Relaxed point defects in In4As3P (Pmm2)

Each is one defect in a periodic cell, named by the atoms that it adds and removes. Nearby atoms may have rearranged, and its site needn't be the most stable one. Unless it was free, the lattice is the bulk crystal's, which may come from another functional.

Zn in place of one In atom (As18In23P6Zn, charge +1), loosely relaxed in r2SCAN+rVV10:
48
Lattice="0 8.5309 -6.0316 0 8.5309 6.0316 12.7926 0 0" pbc="T T T"
In 0.005 8.399 -5.839
As 6.397 8.517 -4.521
As 10.612 8.561 -4.456
As 2.173 8.523 -4.433
In 2.144 6.209 -3.072
In 10.682 6.259 -3.068
In 6.403 10.711 -3.093
In 6.402 6.355 -3.011
In 2.165 10.737 -2.978
In 10.641 10.772 -2.992
As 0.015 5.672 -1.565
As 4.235 2.145 -1.499
As 8.542 2.173 -1.495
As 12.778 2.968 -1.549
As 4.249 6.354 -1.496
As 8.557 6.382 -1.498
As 0.002 10.587 -1.501
As 4.315 10.68 -1.514
As 8.493 10.692 -1.515
As 4.308 14.893 -1.503
As 8.47 14.904 -1.511
In 4.263 8.533 -0.032
In 8.532 8.552 -0.019
In 4.351 12.782 0.033
In 8.439 12.798 0.03
In 12.79 12.762 0.036
In 4.218 4.247 0.084
In 8.573 4.278 0.084
In 12.78 8.524 0.151
Zn 0.004 4.265 0.601
P 2.188 12.771 1.368
P 10.6 12.82 1.368
P 6.395 4.264 1.466
As 6.391 8.54 1.502
P 2.102 4.256 1.558
P 10.694 4.295 1.551
As 2.17 8.515 1.587
As 10.622 8.556 1.612
P 6.396 12.792 1.554
In 6.388 6.35 2.938
In 2.166 6.308 3.047
In 6.393 10.696 3.017
In 2.099 10.809 2.977
In 10.661 10.862 2.977
In 10.62 6.338 3.053
As 12.791 6.409 4.528
In 4.27 8.507 6.009
In 8.515 8.521 5.994

Zn in place of one In atom (As36In47P12Zn, charge -1), relaxed in r2SCAN+rVV10:
96
Lattice="0 8.5309 -12.0631 0 -8.5309 -12.0631 -12.7926 8.5309 0" pbc="T T T"
P -6.372 4.264 -22.618
In -2.115 2.235 -21.168
In -6.382 2.185 -21.123
In -6.383 6.344 -21.123
In -10.66 6.354 -21.135
As 0.001 -2.169 -19.594
As -4.24 2.167 -19.602
As -8.525 6.363 -19.598
As -12.791 10.69 -19.6
In -4.248 0.002 -18.111
In 0 0.001 -18.108
In -8.543 8.531 -18.11
In 0.001 -4.266 -18.004
In -8.534 4.264 -18.012
In -4.257 4.265 -18.018
In 0.001 4.264 -18.023
As -6.396 -0.001 -16.588
As -2.125 -0.019 -16.558
P -10.657 4.265 -16.572
P -6.394 4.265 -16.584
P -2.126 4.264 -16.576
As -10.667 8.511 -16.558
As -6.395 8.53 -16.587
In -6.403 2.181 -15.096
In -2.125 2.177 -15.091
In -6.403 6.348 -15.095
In -2.125 6.353 -15.091
In -10.666 10.707 -15.091
In -2.071 -2.2 -15.049
In -10.72 2.198 -15.05
In -10.72 6.331 -15.049
As -4.254 -2.175 -13.571
As -8.536 2.174 -13.57
As -4.266 2.159 -13.562
As -8.537 6.355 -13.57
As -4.266 6.37 -13.562
As -8.526 10.689 -13.561
As 0.001 -6.212 -13.462
As 0.001 -2.321 -13.462
As 0.001 2.145 -13.549
As 0.001 6.384 -13.55
In 0.001 -8.458 -12.122
In 0.001 -0.075 -12.122
In -8.538 0.01 -12.079
In -4.253 -0.012 -12.078
In -8.538 8.517 -12.077
In -4.253 8.542 -12.078
In -4.205 -4.266 -11.965
In -8.587 4.264 -11.964
In -4.278 4.265 -11.982
In 0 4.265 -11.991
In -8.514 12.795 -11.982
Zn 0 -4.267 -11.933
P -2.014 -4.265 -10.638
P -10.778 4.264 -10.638
P -6.42 4.264 -10.554
P -2.136 4.265 -10.552
P -10.655 12.794 -10.552
As -10.675 0.009 -10.546
As -6.395 -0.001 -10.547
As -2.116 -0.011 -10.546
As -10.676 8.517 -10.545
As -6.396 8.53 -10.547
As -2.115 8.542 -10.546
In -2.116 -2.234 -9.105
In -10.675 2.232 -9.106
In -6.408 2.185 -9.06
In -2.131 2.174 -9.071
In -10.676 6.294 -9.104
In -6.409 6.344 -9.06
In -2.131 6.357 -9.072
In -10.66 10.703 -9.071
As -4.241 -2.167 -7.538
As 0 -2.162 -7.536
As -8.551 2.165 -7.539
As -4.265 2.166 -7.535
As 0.001 2.167 -7.531
As -8.551 6.362 -7.538
As -4.266 6.364 -7.535
As -8.525 10.696 -7.535
In -4.248 -0.002 -6.047
In 0.001 -0.003 -6.044
In -8.534 4.264 -5.955
In -8.543 8.528 -6.048
In -4.257 4.265 -5.949
As -2.124 0.018 -4.494
P -10.665 4.264 -4.512
P -6.397 4.264 -4.521
P -2.133 4.265 -4.509
As -10.667 8.548 -4.495
In -6.388 2.181 -3.032
In -2.071 2.198 -2.986
In -6.388 6.348 -3.033
In -10.667 6.352 -3.028
As -4.254 2.174 -1.507
As -8.526 6.369 -1.499

One interstitial H atom (As12HIn16P4), relaxed in r2SCAN+rVV10 with the lattice free:
33
Lattice="-8.636 0 -6.025 -0.0202 -8.5673 6.0536 17.272 17.1346 12.05" pbc="T T T"
In -4.514 -4.285 0.021
In -4.346 -0.005 -0.029
In -0.038 4.282 0.031
As -2.183 0.018 1.484
P 2.072 4.282 1.488
P -2.559 -4.285 1.708
In 2.142 2.169 2.946
In 2.142 6.396 2.946
In -2.228 -6.468 3.052
In -2.228 -2.102 3.052
As -0.028 -2.178 4.495
As -0.023 2.109 4.465
As 4.267 2.162 4.516
As 4.267 6.403 4.516
In -0.033 -0.027 6.022
In 4.29 8.57 5.996
In 4.352 4.282 6.084
H 7.207 12.85 6.825
As 2.136 0.001 7.512
P 6.478 4.283 7.508
As 6.453 8.547 7.509
In 6.424 2.208 9.004
In 6.424 6.357 9.004
In 10.773 10.729 8.997
In 10.773 14.97 8.997
As 8.613 6.456 10.49
As 8.608 10.743 10.52
As 12.93 10.733 10.518
As 12.93 14.967 10.518
In 9.075 4.283 11.834
As 10.772 8.564 13.537
P 10.875 4.283 13.592
In 17.239 8.592 18.072

One interstitial Mg atom (As24In32MgP8), relaxed in r2SCAN+rVV10 with the lattice free:
65
Lattice="0 0 12.1342 8.5819 8.5754 -6.0671 -8.5819 8.5754 6.0671" pbc="T T T"
As 6.4 8.549 -4.515
As 4.289 6.368 -1.515
As 4.289 10.731 -1.515
In 4.223 8.549 -0.053
In 0.001 4.318 0.11
In 0.001 12.781 0.11
In 4.285 12.833 0.074
In 0.001 17.125 0.123
P 2.153 4.263 1.517
As -2.131 8.549 1.535
As 2.133 8.549 1.535
As 6.428 8.549 1.509
P 2.153 12.836 1.517
In -2.155 2.181 3.015
In 2.157 2.181 3.015
In -2.131 6.352 3.011
In 2.133 6.352 3.011
In -2.131 10.747 3.011
In 2.133 10.747 3.011
In -2.155 14.918 3.015
In 2.157 14.918 3.015
As 0.001 2.182 4.532
As 0.001 14.917 4.532
As -4.262 6.374 4.568
As 0.001 6.377 4.553
As 4.264 6.374 4.568
As -4.262 10.725 4.568
As 0.001 10.722 4.553
As 4.264 10.725 4.568
In 0.001 17.125 5.926
In 0.001 8.549 6.045
In 0.001 4.275 6.14
In -4.279 8.549 6.05
In 4.281 8.549 6.05
In -4.297 12.841 6.141
In 0.001 12.824 6.14
In 4.299 12.841 6.141
P -2.146 4.288 7.563
P 2.149 4.288 7.563
As -6.397 8.549 7.619
As -2.14 8.549 7.584
As 2.143 8.549 7.584
P -2.146 12.811 7.563
P 2.149 12.811 7.563
In -2.226 2.251 9.076
In 2.228 2.251 9.076
In -2.146 6.368 9.075
In 2.149 6.368 9.075
In -2.146 10.731 9.075
In 2.149 10.731 9.075
In -2.226 14.848 9.076
In 2.228 14.848 9.076
Mg 0.001 17.125 9.108
As 0.001 2.151 10.622
As -4.286 6.368 10.619
As 0.001 6.378 10.607
As -4.286 10.731 10.619
As 0.001 10.721 10.607
As 0.001 14.948 10.622
In -4.22 8.549 12.081
In 0.001 8.549 12.111
In -4.282 12.833 12.208
As -6.425 8.549 13.643
P -2.15 4.263 13.651
P -2.15 12.836 13.651

One interstitial C atom (As24CIn32P8, net moment 1.9 μB), relaxed in r2SCAN+rVV10 with the lattice free:
65
Lattice="-0.0226 0.0232 -12.0438 -8.6513 -8.6206 -6.0214 -8.5162 8.5081 5.9895" pbc="T T T"
In -10.81 -6.406 -15.088
In -6.501 -6.361 -15.072
As -8.655 -6.371 -13.573
As -12.856 -2.22 -13.555
In -8.673 -8.557 -12.127
In -12.914 -4.346 -11.998
In -8.619 -4.261 -11.999
In -4.313 -4.259 -12.004
P -10.765 -4.336 -10.575
P -6.47 -4.284 -10.576
As -10.731 -0.138 -10.58
As -14.993 -0.021 -10.567
As -6.415 -0.024 -10.592
As -2.166 0.026 -10.549
In -10.794 -6.393 -9.069
In -6.547 -6.419 -9.145
In -10.744 -2.285 -9.072
In -14.992 -2.232 -9.13
In -6.461 -2.195 -9.084
In -6.42 2.163 -9.112
In -10.796 1.857 -8.898
As -8.564 2.152 -7.561
As -8.647 -6.414 -7.549
As -12.884 -2.243 -7.547
As -8.601 -2.191 -7.546
As -4.317 -2.156 -7.54
As -4.303 2.161 -7.544
As -8.461 6.416 -7.464
As -12.952 2.048 -7.45
In -4.645 -4.342 -6.137
In -8.586 -0.019 -6.056
In -8.616 -8.547 -6.003
In -12.87 -4.359 -5.98
In -8.688 -4.307 -5.976
In -12.919 -0.121 -5.986
In -4.327 0.009 -6.028
In -8.556 4.263 -5.966
As -2.147 0.093 -4.563
P -10.705 4.241 -4.555
P -10.776 -4.327 -4.516
P -6.595 -4.298 -4.517
As -15.098 -0.143 -4.541
As -10.726 -0.032 -4.517
As -6.463 0.013 -4.495
P -6.404 4.265 -4.542
In -10.678 6.335 -3.084
In -10.695 -2.228 -3.045
In -6.4 -2.199 -3.05
In -10.696 2.174 -3.04
In -6.464 2.209 -3
As -4.176 -2.229 -1.624
As -12.923 2.044 -1.645
As -8.495 6.436 -1.63
As -8.549 -2.167 -1.521
As -4.282 2.149 -1.523
As -8.599 2.256 -1.436
In -12.854 -0.056 -0.063
In -4.247 -0.068 -0.1
In -8.554 0.017 -0.046
In -8.395 4.457 0.078
P -11.266 3.716 1.499
P -6.299 4.266 1.51
C -10.017 4.863 1.472
In -10.444 6.455 2.91
In -6.337 6.332 3.016
